Relaxed structures: amorphous BYO3 on 4H-SiC

The learned potential PET-MAD made the insulator by melting and quenching. DFT then relaxed each cell, the stacks only partly.

A periodic stack with two interfaces, and hydrogen caps where the channel is cut (B21C120H24O75Si120Y21), relaxed in r2SCAN:
381
Lattice="9.2284 5.328 0 -9.2284 5.328 0 0 0 45.1999" pbc="T T T"
Si -1.539 2.668 0.024
Si 1.603 2.676 0.011
Si -6.133 5.338 0.007
Si 3.056 5.404 0.013
Si 1.547 7.982 0.048
Si 4.582 2.67 0.089
C 0.031 1.777 0.545
C -0.033 7.104 0.541
C -3.075 1.793 0.631
C -1.545 4.445 0.619
C -4.607 4.457 0.643
C 1.539 4.463 0.6
C 4.593 4.473 0.585
C 7.687 4.459 0.604
C -3.1 7.117 0.634
C 1.546 9.76 0.609
C -6.153 7.1 0.693
C 3.085 7.135 0.674
Si -3.076 1.779 2.509
Si 0.008 1.771 2.482
Si -4.612 4.442 2.51
Si -1.542 4.441 2.506
Si 1.538 4.444 2.507
Si 4.611 4.449 2.503
Si 7.691 4.444 2.49
Si -6.152 7.098 2.542
Si -3.081 7.105 2.512
Si -0.011 7.104 2.484
Si 3.081 7.111 2.532
Si 1.539 9.764 2.503
C -1.538 0.888 3.142
C 1.538 0.888 3.142
C -6.152 3.552 3.142
C -3.076 3.552 3.142
C 0 3.552 3.142
C 3.076 3.552 3.142
C 6.152 3.552 3.142
C -4.614 6.216 3.142
C -1.538 6.216 3.142
C 1.538 6.216 3.142
C 4.614 6.216 3.142
C 0 8.88 3.142
Si -1.538 0.888 5.036
Si 1.538 0.888 5.036
Si -6.152 3.552 5.036
Si -3.076 3.552 5.036
Si 0 3.552 5.036
Si 3.076 3.552 5.036
Si 6.152 3.552 5.036
Si -4.614 6.216 5.036
Si -1.538 6.216 5.036
Si 1.538 6.216 5.036
Si 4.614 6.216 5.036
Si 0 8.88 5.036
C -3.076 1.776 5.666
C 0 1.776 5.666
C 3.076 1.776 5.666
C -7.69 4.44 5.666
C -4.614 4.44 5.666
C -1.538 4.44 5.666
C 1.538 4.44 5.666
C 4.614 4.44 5.666
C 7.69 4.44 5.666
C -3.076 7.104 5.666
C 0 7.104 5.666
C 3.076 7.104 5.666
Si -3.076 1.776 7.554
Si 0 1.776 7.554
Si 3.076 1.776 7.554
Si -7.69 4.44 7.554
Si -4.614 4.44 7.554
Si -1.538 4.44 7.554
Si 1.538 4.44 7.554
Si 4.614 4.44 7.554
Si 7.69 4.44 7.554
Si -3.076 7.104 7.554
Si 0 7.104 7.554
Si 3.076 7.104 7.554
C 0 0 8.178
C -4.614 2.664 8.178
C -1.538 2.664 8.178
C 1.538 2.664 8.178
C 4.614 2.664 8.178
C -6.152 5.328 8.178
C -3.076 5.328 8.178
C 0 5.328 8.178
C 3.076 5.328 8.178
C 6.152 5.328 8.178
C -1.538 7.992 8.178
C 1.538 7.992 8.178
Si 0 0 10.071
Si -4.614 2.664 10.071
Si -1.538 2.664 10.071
Si 1.538 2.664 10.071
Si 4.614 2.664 10.071
Si -6.152 5.328 10.071
Si -3.076 5.328 10.071
Si 0 5.328 10.071
Si 3.076 5.328 10.071
Si 6.152 5.328 10.071
Si -1.538 7.992 10.071
Si 1.538 7.992 10.071
C -3.076 1.776 10.702
C 0 1.776 10.702
C 3.076 1.776 10.702
C -7.69 4.44 10.702
C -4.614 4.44 10.702
C -1.538 4.44 10.702
C 1.538 4.44 10.702
C 4.614 4.44 10.702
C 7.69 4.44 10.702
C -3.076 7.104 10.702
C 0 7.104 10.702
C 3.076 7.104 10.702
H -3.076 1.776 11.772
H 0 1.776 11.772
H 3.076 1.776 11.772
H -7.69 4.44 11.772
H -4.614 4.44 11.772
H -1.538 4.44 11.772
H 1.538 4.44 11.772
H 4.614 4.44 11.772
H 7.69 4.44 11.772
H -3.076 7.104 11.772
H 0 7.104 11.772
H 3.076 7.104 11.772
H -3.076 1.776 15.632
H 0 1.776 15.632
H 3.076 1.776 15.632
H -7.69 4.44 15.632
H -4.614 4.44 15.632
H -1.538 4.44 15.632
H 1.538 4.44 15.632
H 4.614 4.44 15.632
H 7.69 4.44 15.632
H -3.076 7.104 15.632
H 0 7.104 15.632
H 3.076 7.104 15.632
C -3.076 1.776 16.702
C 0 1.776 16.702
C 3.076 1.776 16.702
C -7.69 4.44 16.702
C -4.614 4.44 16.702
C -1.538 4.44 16.702
C 1.538 4.44 16.702
C 4.614 4.44 16.702
C 7.69 4.44 16.702
C -3.076 7.104 16.702
C 0 7.104 16.702
C 3.076 7.104 16.702
Si 0 0 17.333
Si -4.614 2.664 17.333
Si -1.538 2.664 17.333
Si 1.538 2.664 17.333
Si 4.614 2.664 17.333
Si -6.152 5.328 17.333
Si -3.076 5.328 17.333
Si 0 5.328 17.333
Si 3.076 5.328 17.333
Si 6.152 5.328 17.333
Si -1.538 7.992 17.333
Si 1.538 7.992 17.333
C 0 0 19.227
C -4.614 2.664 19.227
C -1.538 2.664 19.227
C 1.538 2.664 19.227
C 4.614 2.664 19.227
C -6.152 5.328 19.227
C -3.076 5.328 19.227
C 0 5.328 19.227
C 3.076 5.328 19.227
C 6.152 5.328 19.227
C -1.538 7.992 19.227
C 1.538 7.992 19.227
Si -3.076 1.776 19.85
Si 0 1.776 19.85
Si 3.076 1.776 19.85
Si -7.69 4.44 19.85
Si -4.614 4.44 19.85
Si -1.538 4.44 19.85
Si 1.538 4.44 19.85
Si 4.614 4.44 19.85
Si 7.69 4.44 19.85
Si -3.076 7.104 19.85
Si 0 7.104 19.85
Si 3.076 7.104 19.85
C -3.076 1.776 21.738
C 0 1.776 21.738
C 3.076 1.776 21.738
C -7.69 4.44 21.738
C -4.614 4.44 21.738
C -1.538 4.44 21.738
C 1.538 4.44 21.738
C 4.614 4.44 21.738
C 7.69 4.44 21.738
C -3.076 7.104 21.738
C 0 7.104 21.738
C 3.076 7.104 21.738
Si -1.538 0.888 22.369
Si 1.538 0.888 22.369
Si -6.152 3.552 22.369
Si -3.076 3.552 22.369
Si 0 3.552 22.369
Si 3.076 3.552 22.369
Si 6.152 3.552 22.369
Si -4.614 6.216 22.369
Si -1.538 6.216 22.369
Si 1.538 6.216 22.369
Si 4.614 6.216 22.369
Si 0 8.88 22.369
C -1.538 0.888 24.262
C 1.538 0.888 24.262
C -6.152 3.552 24.262
C -3.076 3.552 24.262
C 0 3.552 24.262
C 3.076 3.552 24.262
C 6.152 3.552 24.262
C -4.614 6.216 24.262
C -1.538 6.216 24.262
C 1.538 6.216 24.262
C 4.614 6.216 24.262
C 0 8.88 24.262
Si -0.004 1.771 24.901
Si -7.678 4.447 24.904
Si -4.616 4.424 24.866
Si -1.527 4.437 24.893
Si 1.534 4.442 24.908
Si 4.612 4.446 24.884
Si -6.154 7.09 24.85
Si -3.083 7.105 24.875
Si 0.001 7.111 24.907
Si 3.083 7.097 24.901
Si 6.152 7.094 24.914
Si -1.538 9.764 24.893
C -4.593 4.384 26.733
C -6.158 7.059 26.714
C -0.005 1.753 26.827
C -1.505 4.437 26.801
C 1.526 4.427 26.821
C 4.603 4.436 26.763
C -7.645 4.461 26.83
C -3.116 7.087 26.778
C -0.002 7.135 26.816
C 3.093 7.083 26.786
C 6.162 7.065 26.823
C -1.535 9.747 26.777
Si 1.554 2.624 27.345
Si 4.546 2.67 27.287
Si -3.073 5.281 27.292
Si -1.546 2.65 27.443
Si -6.048 5.307 27.401
Si 6.15 5.263 27.446
Si -1.595 7.989 27.424
Si 1.591 7.998 27.397
Si -0.004 10.619 27.419
Si 3.071 5.318 27.465
Si 0.015 5.376 27.465
Si 4.63 7.949 27.458
O 4.221 2.667 28.948
O -3.157 5.194 28.949
O 1.771 2.47 28.994
O 1.7 8.077 29.017
O -0.062 10.48 29.046
O -1.605 2.701 29.084
O 6.11 5.103 29.07
O 3.035 5.271 29.071
O -5.608 5.353 29.102
O -0.037 5.571 29.119
O -1.783 7.977 29.055
O 4.658 7.956 29.101
B 2.981 2.531 29.642
B -4.292 5.65 29.643
Y -0.009 7.724 30.308
B 0.007 10.616 30.415
Y -1.277 4.336 30.455
Y 6.141 6.756 30.461
Y -3.536 8.401 30.686
Y 3.148 8.636 30.689
O -4.04 6.291 30.758
O 3.013 2.656 30.981
O -0.765 0.881 31.077
Y 2.451 4.872 31.072
O 0.846 9.77 31.113
O 0.489 3.918 31.609
O 1.634 6.941 31.623
O -2.79 3.42 31.727
O 4.862 4.81 31.725
O 4.341 7.078 31.683
O -1.627 7.714 31.8
O -4.966 4.415 32.246
Y 0.829 1.862 32.314
B -3.703 4.025 32.581
B 4.496 5.951 32.606
B 2.227 6.889 32.923
O 3.035 5.74 33.121
B -2.027 8.047 33.081
O -7.1 5.96 33.486
O -3.333 7.739 33.465
O 5.456 6.094 33.679
O 2.041 7.888 33.753
O -3.328 4.303 33.882
O -1.274 8.899 33.862
O -0.52 1.542 34.073
Y -5.048 5.869 34.087
Y 0.913 9.599 34.371
Y -2.689 2.371 34.818
Y 6.003 4.229 34.911
B -0.213 1.624 35.431
O -6.107 4.468 35.637
O 1.961 3.574 35.855
O -5.441 7.294 35.913
O 0.388 0.536 36.036
B 3.254 3.267 36.027
O -0.755 2.712 36.087
O -4.377 2.793 36.145
O -1.018 6.063 36.151
O 0.21 8.156 36.206
B 3.562 8.599 36.154
O 4.22 4.249 36.307
O 6.59 5.853 36.287
B -1.004 7.393 36.28
O -2.124 8.182 36.613
O 2.7 7.722 36.784
Y 0.33 4.521 36.859
B 1.333 7.997 37.322
Y 4.661 6.203 37.402
Y -6.914 5.891 37.489
Y -1.002 10.047 37.725
O 1.071 6.629 37.908
O 1.224 9.218 38.008
Y -4.125 7.624 38.1
O -4.955 5.357 38.306
O 2.984 2.481 38.55
O 5.902 4.374 38.606
O 0.463 1.186 38.751
O 0.784 4.671 39.092
B 0.784 6.05 39.132
O 4.997 6.331 39.539
B -4.565 5.408 39.646
B 5.552 5.069 39.763
B 0.335 0.34 39.868
O -3.678 6.462 39.9
O -0.739 10.177 39.895
Y 1.626 2.71 40.209
O 0.421 6.858 40.161
O -5.015 4.629 40.651
O -7.928 5.777 40.821
B -0.753 6.829 40.89
O 5.668 4.62 41.026
O -1.572 7.862 40.978
O -1.801 1.596 41.52
O -1.128 5.639 41.505
O 3.27 2.519 41.596
O 2.915 7.197 41.68
O -0.296 3.464 41.781
Y -6.655 4.231 41.992
Y 5.147 6.681 41.98
Y 7.727 4.548 42.106
Y -3.344 6.907 42.133
B -1.222 2.51 42.303
B -0.465 4.758 42.327
B 3.149 2.604 42.93
B 2.531 6.877 42.931
O 0.008 5.147 43.52
O 6.143 5.417 43.541
O 2.97 5.698 43.541
O -1.858 8.094 43.524
O 0.064 10.459 43.498
O 4.389 2.636 43.615
O -4.657 2.713 43.575
O -1.575 2.699 43.596
O 1.943 2.747 43.577
O -6.116 5.425 43.596
O -3.077 5.396 43.562
O 1.708 7.833 43.565
Si -1.611 8.024 45.136
Si 0.02 10.623 45.113
Si -4.603 2.708 45.192
Si -3.093 5.338 45.166
Si -0.022 5.301 45.177
Si 6.156 5.361 45.168

A periodic stack with two interfaces, and hydrogen caps where the channel is cut (B21C120H24O75Si120Y21), relaxed in r2SCAN:
381
Lattice="9.2284 5.328 0 -9.2284 5.328 0 0 0 44.8834" pbc="T T T"
Si -1.568 2.638 0.043
Si 1.543 2.703 0.024
Si 0.014 5.275 0.015
Si 4.569 7.965 0.012
Si 6.195 5.369 0.131
Si 1.585 7.959 0.075
C 0.005 1.778 0.599
C 3.096 1.803 0.562
C -7.678 4.436 0.613
C -4.605 4.435 0.58
C -1.55 4.427 0.585
C 1.566 4.458 0.649
C 4.628 4.463 0.576
C -3.058 7.093 0.578
C 0.009 7.076 0.569
C -1.515 9.765 0.65
C -3.095 1.802 0.683
C 3.084 7.102 0.737
Si -3.083 1.785 2.547
Si 0 1.773 2.507
Si 3.083 1.781 2.491
Si -7.687 4.439 2.509
Si -4.612 4.438 2.491
Si -1.545 4.438 2.502
Si 1.545 4.447 2.525
Si 4.614 4.441 2.503
Si -3.074 7.099 2.481
Si -0.001 7.095 2.498
Si -1.53 9.763 2.521
Si 3.079 7.103 2.562
C -1.538 0.888 3.142
C 1.538 0.888 3.142
C -6.152 3.552 3.142
C -3.076 3.552 3.142
C 0 3.552 3.142
C 3.076 3.552 3.142
C 6.152 3.552 3.142
C -4.614 6.216 3.142
C -1.538 6.216 3.142
C 1.538 6.216 3.142
C 4.614 6.216 3.142
C 0 8.88 3.142
Si -1.538 0.888 5.036
Si 1.538 0.888 5.036
Si -6.152 3.552 5.036
Si -3.076 3.552 5.036
Si 0 3.552 5.036
Si 3.076 3.552 5.036
Si 6.152 3.552 5.036
Si -4.614 6.216 5.036
Si -1.538 6.216 5.036
Si 1.538 6.216 5.036
Si 4.614 6.216 5.036
Si 0 8.88 5.036
C -3.076 1.776 5.666
C 0 1.776 5.666
C 3.076 1.776 5.666
C -7.69 4.44 5.666
C -4.614 4.44 5.666
C -1.538 4.44 5.666
C 1.538 4.44 5.666
C 4.614 4.44 5.666
C 7.69 4.44 5.666
C -3.076 7.104 5.666
C 0 7.104 5.666
C 3.076 7.104 5.666
Si -3.076 1.776 7.554
Si 0 1.776 7.554
Si 3.076 1.776 7.554
Si -7.69 4.44 7.554
Si -4.614 4.44 7.554
Si -1.538 4.44 7.554
Si 1.538 4.44 7.554
Si 4.614 4.44 7.554
Si 7.69 4.44 7.554
Si -3.076 7.104 7.554
Si 0 7.104 7.554
Si 3.076 7.104 7.554
C 0 0 8.178
C -4.614 2.664 8.178
C -1.538 2.664 8.178
C 1.538 2.664 8.178
C 4.614 2.664 8.178
C -6.152 5.328 8.178
C -3.076 5.328 8.178
C 0 5.328 8.178
C 3.076 5.328 8.178
C 6.152 5.328 8.178
C -1.538 7.992 8.178
C 1.538 7.992 8.178
Si 0 0 10.071
Si -4.614 2.664 10.071
Si -1.538 2.664 10.071
Si 1.538 2.664 10.071
Si 4.614 2.664 10.071
Si -6.152 5.328 10.071
Si -3.076 5.328 10.071
Si 0 5.328 10.071
Si 3.076 5.328 10.071
Si 6.152 5.328 10.071
Si -1.538 7.992 10.071
Si 1.538 7.992 10.071
C -3.076 1.776 10.702
C 0 1.776 10.702
C 3.076 1.776 10.702
C -7.69 4.44 10.702
C -4.614 4.44 10.702
C -1.538 4.44 10.702
C 1.538 4.44 10.702
C 4.614 4.44 10.702
C 7.69 4.44 10.702
C -3.076 7.104 10.702
C 0 7.104 10.702
C 3.076 7.104 10.702
H -3.076 1.776 11.772
H 0 1.776 11.772
H 3.076 1.776 11.772
H -7.69 4.44 11.772
H -4.614 4.44 11.772
H -1.538 4.44 11.772
H 1.538 4.44 11.772
H 4.614 4.44 11.772
H 7.69 4.44 11.772
H -3.076 7.104 11.772
H 0 7.104 11.772
H 3.076 7.104 11.772
H -3.076 1.776 15.632
H 0 1.776 15.632
H 3.076 1.776 15.632
H -7.69 4.44 15.632
H -4.614 4.44 15.632
H -1.538 4.44 15.632
H 1.538 4.44 15.632
H 4.614 4.44 15.632
H 7.69 4.44 15.632
H -3.076 7.104 15.632
H 0 7.104 15.632
H 3.076 7.104 15.632
C -3.076 1.776 16.702
C 0 1.776 16.702
C 3.076 1.776 16.702
C -7.69 4.44 16.702
C -4.614 4.44 16.702
C -1.538 4.44 16.702
C 1.538 4.44 16.702
C 4.614 4.44 16.702
C 7.69 4.44 16.702
C -3.076 7.104 16.702
C 0 7.104 16.702
C 3.076 7.104 16.702
Si 0 0 17.333
Si -4.614 2.664 17.333
Si -1.538 2.664 17.333
Si 1.538 2.664 17.333
Si 4.614 2.664 17.333
Si -6.152 5.328 17.333
Si -3.076 5.328 17.333
Si 0 5.328 17.333
Si 3.076 5.328 17.333
Si 6.152 5.328 17.333
Si -1.538 7.992 17.333
Si 1.538 7.992 17.333
C 0 0 19.227
C -4.614 2.664 19.227
C -1.538 2.664 19.227
C 1.538 2.664 19.227
C 4.614 2.664 19.227
C -6.152 5.328 19.227
C -3.076 5.328 19.227
C 0 5.328 19.227
C 3.076 5.328 19.227
C 6.152 5.328 19.227
C -1.538 7.992 19.227
C 1.538 7.992 19.227
Si -3.076 1.776 19.85
Si 0 1.776 19.85
Si 3.076 1.776 19.85
Si -7.69 4.44 19.85
Si -4.614 4.44 19.85
Si -1.538 4.44 19.85
Si 1.538 4.44 19.85
Si 4.614 4.44 19.85
Si 7.69 4.44 19.85
Si -3.076 7.104 19.85
Si 0 7.104 19.85
Si 3.076 7.104 19.85
C -3.076 1.776 21.738
C 0 1.776 21.738
C 3.076 1.776 21.738
C -7.69 4.44 21.738
C -4.614 4.44 21.738
C -1.538 4.44 21.738
C 1.538 4.44 21.738
C 4.614 4.44 21.738
C 7.69 4.44 21.738
C -3.076 7.104 21.738
C 0 7.104 21.738
C 3.076 7.104 21.738
Si -1.538 0.888 22.369
Si 1.538 0.888 22.369
Si -6.152 3.552 22.369
Si -3.076 3.552 22.369
Si 0 3.552 22.369
Si 3.076 3.552 22.369
Si 6.152 3.552 22.369
Si -4.614 6.216 22.369
Si -1.538 6.216 22.369
Si 1.538 6.216 22.369
Si 4.614 6.216 22.369
Si 0 8.88 22.369
C -1.538 0.888 24.262
C 1.538 0.888 24.262
C -6.152 3.552 24.262
C -3.076 3.552 24.262
C 0 3.552 24.262
C 3.076 3.552 24.262
C 6.152 3.552 24.262
C -4.614 6.216 24.262
C -1.538 6.216 24.262
C 1.538 6.216 24.262
C 4.614 6.216 24.262
C 0 8.88 24.262
Si -0.003 1.77 24.903
Si 3.077 1.778 24.907
Si -4.618 4.445 24.865
Si -1.535 4.439 24.905
Si 1.541 4.436 24.913
Si 4.607 4.432 24.911
Si 7.684 4.437 24.864
Si -3.08 7.103 24.92
Si 0.01 7.101 24.903
Si 3.08 7.101 24.895
Si 6.152 7.101 24.887
Si 1.528 9.771 24.87
C -4.645 4.46 26.735
C -1.569 9.745 26.723
C -0.02 1.747 26.8
C -1.543 4.444 26.789
C 1.543 4.429 26.787
C 4.596 4.424 26.801
C -6.16 7.094 26.803
C 0.03 7.106 26.813
C 3.095 7.115 26.808
C 6.149 7.099 26.767
C 1.5 9.775 26.758
C -3.085 7.095 26.867
Si -4.579 2.7 27.332
Si -6.199 5.33 27.345
Si 1.517 2.646 27.449
Si -1.543 2.667 27.429
Si -3.093 5.294 27.387
Si 3.072 5.322 27.448
Si 6.13 5.313 27.386
Si 9.161 5.293 27.358
Si -1.518 7.982 27.356
Si 1.572 8.019 27.382
Si 4.57 2.664 27.522
Si 0.014 5.309 27.471
O 1.493 2.593 29.043
O -1.594 2.655 29.03
O -4.478 2.959 29.009
O -3.279 5.107 29.036
O -6.365 5.179 29.038
O 6.229 5.247 29.004
O -1.391 8.148 29.037
O 4.471 2.676 29.149
O 0.082 5.325 29.059
O 3.11 5.409 29.089
O 1.808 8.276 29.053
O -0.295 10.363 29.058
B -1.15 9.381 29.612
B -6.983 4.109 29.705
B -3.868 4.058 29.705
Y 1.425 4.23 30.443
Y -1.561 1.256 30.574
Y 5.108 4.211 30.678
Y 3.547 7.098 30.662
O -1.603 9.515 30.896
O -6.907 4.091 31.039
O -4.084 4.113 31.029
Y -5.577 6.422 31.132
O 5.605 6.539 31.308
O 3.203 5.052 31.587
Y -1.565 7.224 31.575
O -3.707 7.532 31.599
O 0.211 5.839 31.66
O 2.003 2.33 31.785
O -1.252 2.676 32.195
O -9.051 5.374 32.794
O 3.463 7.545 32.808
Y -3.443 2.862 32.869
B -0.132 5.267 32.854
O -0.179 8.394 32.995
B -0.649 9.681 33.122
Y 0.5 2.204 33.34
O -5.708 5.583 33.295
O -1.396 5.611 33.349
Y 2.03 9.096 33.319
O 0.764 4.465 33.5
Y 2.952 5.525 33.728
O 7.371 4.479 33.833
O 5.022 4.632 33.888
B 6.214 5.329 33.949
O 6.373 6.624 34.174
B -4.785 5.398 34.306
O -4.643 4.086 34.774
O -3.955 6.374 34.82
O 1.983 7.231 35.062
O 0.28 1.092 35.452
Y -1.825 5.918 35.471
O 2.635 4.236 35.575
O -7.656 4.452 35.572
Y 5.016 3.178 35.689
B -7.772 5.814 35.712
O -1.948 7.898 36.038
O 0.632 5.539 36.12
O -6.621 6.531 36.053
B 1.377 6.729 36.178
Y -1.029 9.865 36.24
B 1.531 4.368 36.349
O 4.434 6.662 36.413
O 6.091 4.957 36.538
Y 3.439 8.483 36.537
O -2.147 4.32 37.051
B 5.477 6.094 37.079
B 2.967 1.735 37.26
O 1.146 3.595 37.375
O 1.583 7.331 37.389
O 4.003 2.506 37.476
B -1.614 3.867 38.092
O 5.942 6.558 38.276
O -0.419 9.878 38.287
O -7.018 6.549 38.411
O -5.166 5.124 38.644
O 3.746 8.185 38.923
O -1.139 3.511 39.212
B -6.274 5.724 39.219
Y 1.269 3.07 39.423
B -4.794 3.961 39.359
B -0.38 9.161 39.381
Y 1.687 6.901 39.589
O 2.589 4.87 39.71
O -1.575 8.56 39.939
O -0.594 6.317 40.11
O 0.736 8.853 40.12
Y 5.16 6.833 40.188
B -1.62 7.191 40.249
O -3.836 3.946 40.325
B 3.58 4.118 40.365
O -6.549 5.525 40.523
O 3.29 2.805 40.605
O 4.77 4.691 40.696
O -2.794 6.804 40.852
O 0.288 3.683 41.338
O 7.029 6.421 41.318
O 3.022 7.253 41.341
Y -1.781 4.651 41.372
Y -4.847 6.435 41.776
Y 6.459 3.852 41.872
Y 1.534 9.628 42.025
B -2.199 1.297 42.636
B 0.661 3.833 42.62
B 3.116 7.069 42.751
O -3.099 5.269 43.125
O -1.742 2.463 43.241
O 0.014 4.93 43.24
O -6.135 5.376 43.224
O -4.42 8.087 43.169
O -1.488 8.103 43.212
O 0.049 10.601 43.215
O 1.448 2.921 43.264
O 3.009 5.696 43.262
O 4.348 7.736 43.277
O 1.856 7.872 43.323
O 6.394 5.579 43.36
Si -3.08 5.318 44.772
Si -4.56 8.021 44.814
Si -1.518 7.998 44.821
Si 0.014 10.643 44.843
Si -6.137 5.335 44.868
Si 3.08 5.391 44.878
